Relaxed surfaces of Sc3NiSi3 (C2/m)

Miller indices refer to the conventional cell with roughly a = 9.7 Å, b = 3.9 Å, c = 12.7 Å, beta = 110.3°. A slab's termination, or an adsorbate's site, needn't be the most stable one. Unless it was free, the lattice is the bulk crystal's, which may come from another functional.

A (20-1) slab (6 Ni, 18 Sc and 18 Si atoms), relaxed in PBEsol:
42
Lattice="3.9436 0 0 1.9718 11.912 0 0 0 27.814" pbc="T T F"
Sc 1.972 7.396 7.651
Sc 1.972 11.016 7.748
Sc 3.944 2.854 7.883
Si 3.944 5.564 7.906
Si 1.972 0.952 8.203
Si 3.944 9.176 8.245
Ni 1.972 4.735 8.603
Ni 3.944 7.271 9.569
Si 1.972 2.753 9.822
Si 3.944 11.014 9.808
Si 1.972 6.444 10.34
Sc 1.972 9.222 10.33
Sc 3.944 0.879 10.404
Sc 3.944 4.455 10.632
Sc 3.944 7.278 12.303
Si 1.972 5.254 12.493
Sc 3.944 10.814 12.549
Sc 1.972 2.549 12.637
Si 3.944 0.731 13.114
Si 1.972 8.899 13.166
Ni 3.944 4.715 13.532
Ni 1.972 6.802 14.282
Si 3.944 2.618 14.648
Si 1.972 10.786 14.7
Sc 3.944 8.968 15.177
Sc 1.972 0.703 15.265
Si 3.944 6.263 15.321
Sc 1.972 4.239 15.511
Sc 1.972 7.062 17.182
Sc 1.972 10.638 17.41
Sc 3.944 2.296 17.484
Si 3.944 5.073 17.474
Si 1.972 0.503 18.006
Si 3.944 8.764 17.992
Ni 1.972 4.246 18.245
Ni 3.944 6.782 19.211
Si 1.972 2.341 19.569
Si 3.944 10.565 19.611
Si 1.972 5.953 19.908
Sc 1.972 8.663 19.931
Sc 3.944 0.501 20.066
Sc 3.944 4.122 20.163

A (20-1) slab with Sc2 beyond the crystal's formula (12 Ni, 38 Sc and 36 Si atoms), relaxed in PBEsol:
86
Lattice="3.9436 0 0 0 23.8239 0 0 0 31.1368" pbc="T T F"
Sc 0 15.99 7.724
Si 1.972 17.017 9.219
Sc 1.972 6.985 9.322
Sc 0 18.946 9.259
Sc 1.972 10.61 9.404
Sc 0 22.509 9.421
Sc 0 2.438 9.548
Sc 1.972 14.31 9.485
Si 0 5.154 9.576
Si 0 12.45 9.846
Si 1.972 0.529 9.868
Si 0 8.776 9.914
Si 1.972 20.662 9.929
Ni 1.972 4.319 10.267
Ni 0 16.345 10.3
Ni 1.972 18.608 11.055
Ni 0 6.875 11.241
Si 1.972 2.338 11.488
Si 0 10.628 11.474
Si 0 14.311 11.467
Si 1.972 22.504 11.495
Si 1.972 6.034 11.999
Sc 1.972 8.821 11.999
Sc 1.972 12.421 12.044
Si 0 17.98 12.047
Sc 0 20.707 11.984
Sc 0 0.468 12.071
Sc 0 4.047 12.288
Sc 1.972 15.989 12.291
Sc 1.972 18.798 13.935
Sc 0 6.869 13.974
Si 1.972 4.849 14.157
Sc 0 10.423 14.217
Si 0 16.78 14.176
Sc 1.972 22.333 14.211
Sc 1.972 2.15 14.302
Sc 0 14.066 14.293
Si 0 0.34 14.785
Si 1.972 8.506 14.828
Si 1.972 12.25 14.767
Si 0 20.417 14.813
Ni 0 4.302 15.183
Ni 1.972 16.229 15.199
Ni 1.972 6.41 15.938
Ni 0 18.337 15.954
Si 0 2.222 16.323
Si 1.972 14.133 16.309
Si 1.972 10.389 16.369
Si 0 22.3 16.352
Sc 0 8.573 16.844
Sc 1.972 20.489 16.834
Sc 1.972 0.306 16.926
Sc 0 12.216 16.919
Si 0 5.859 16.961
Si 1.972 17.79 16.98
Sc 1.972 3.841 17.202
Sc 0 15.77 17.162
Sc 1.972 6.65 18.846
Sc 0 18.592 18.849
Si 0 4.659 19.09
Sc 1.972 10.219 19.093
Sc 1.972 13.818 19.138
Si 1.972 16.605 19.137
Sc 0 22.171 19.065
Sc 0 1.932 19.153
Si 1.972 0.135 19.641
Si 1.972 20.301 19.649
Si 0 8.329 19.67
Si 0 12.011 19.663
Ni 0 15.764 19.895
Ni 1.972 4.031 20.082
Ni 0 6.294 20.837
Ni 1.972 18.32 20.87
Si 1.972 1.977 21.208
Si 0 13.864 21.222
Si 0 10.189 21.291
Si 1.972 22.11 21.268
Si 0 17.485 21.561
Sc 0 20.202 21.588
Sc 0 0.13 21.716
Sc 1.972 8.33 21.652
Sc 1.972 12.03 21.733
Sc 1.972 15.654 21.815
Sc 0 3.693 21.877
Si 1.972 5.622 21.918
Sc 0 6.649 23.412

A (20-1) slab with NiSc3Si beyond the crystal's formula (12 Ni, 36 Sc and 34 Si atoms), relaxed in PBEsol:
82
Lattice="3.9436 0 0 0 23.8239 0 0 0 27.814" pbc="T T F"
Sc 0 19.311 7.585
Sc 0 23.061 7.703
Sc 1.972 7.116 7.767
Sc 1.972 10.837 7.757
Sc 1.972 14.685 7.818
Si 1.972 17.446 7.842
Sc 0 3.284 7.99
Si 1.972 1.125 8.2
Si 0 12.731 8.161
Si 1.972 21.164 8.159
Si 0 8.956 8.28
Ni 0 16.579 8.508
Ni 1.972 4.867 8.897
Ni 0 6.897 9.451
Ni 1.972 19.228 9.471
Si 0 14.587 9.746
Si 1.972 23.014 9.733
Si 0 10.888 9.821
Si 1.972 2.813 9.924
Si 0 18.343 10.22
Sc 0 21.167 10.243
Sc 0 0.955 10.409
Sc 1.972 9.112 10.357
Sc 1.972 12.709 10.368
Sc 1.972 16.337 10.52
Si 1.972 6.443 10.55
Sc 0 4.454 10.844
Sc 1.972 19.192 12.202
Sc 0 7.27 12.388
Si 0 17.148 12.377
Sc 1.972 22.76 12.507
Sc 0 10.79 12.557
Sc 0 14.437 12.573
Sc 1.972 2.556 12.732
Si 1.972 5.274 12.688
Si 0 0.746 13.142
Si 1.972 12.626 13.098
Si 0 20.84 13.068
Si 1.972 8.899 13.213
Ni 1.972 16.572 13.389
Ni 0 4.694 13.678
Ni 0 18.735 14.136
Ni 1.972 6.857 14.425
Si 1.972 14.53 14.601
Si 0 2.589 14.747
Si 1.972 10.803 14.716
Si 0 22.683 14.672
Si 1.972 18.155 15.126
Sc 1.972 20.873 15.082
Sc 0 8.992 15.241
Sc 1.972 0.669 15.307
Sc 0 12.639 15.257
Si 0 6.281 15.437
Sc 0 16.159 15.426
Sc 1.972 4.237 15.612
Sc 0 18.975 16.971
Sc 1.972 7.092 17.294
Si 1.972 16.986 17.264
Sc 1.972 10.72 17.446
Sc 0 22.474 17.405
Sc 1.972 14.317 17.457
Sc 0 2.262 17.571
Si 0 5.086 17.594
Si 1.972 20.616 17.89
Si 0 12.541 17.993
Si 1.972 0.415 18.081
Si 0 8.842 18.068
Ni 1.972 4.201 18.343
Ni 0 16.532 18.363
Ni 1.972 18.562 18.917
Ni 0 6.85 19.306
Si 0 14.473 19.534
Si 1.972 22.304 19.614
Si 1.972 2.265 19.655
Si 0 10.698 19.653
Sc 0 20.145 19.824
Si 1.972 5.983 19.972
Sc 1.972 8.744 19.996
Sc 1.972 16.314 20.047
Sc 0 0.368 20.111
Sc 1.972 12.592 20.057
Sc 0 4.118 20.229
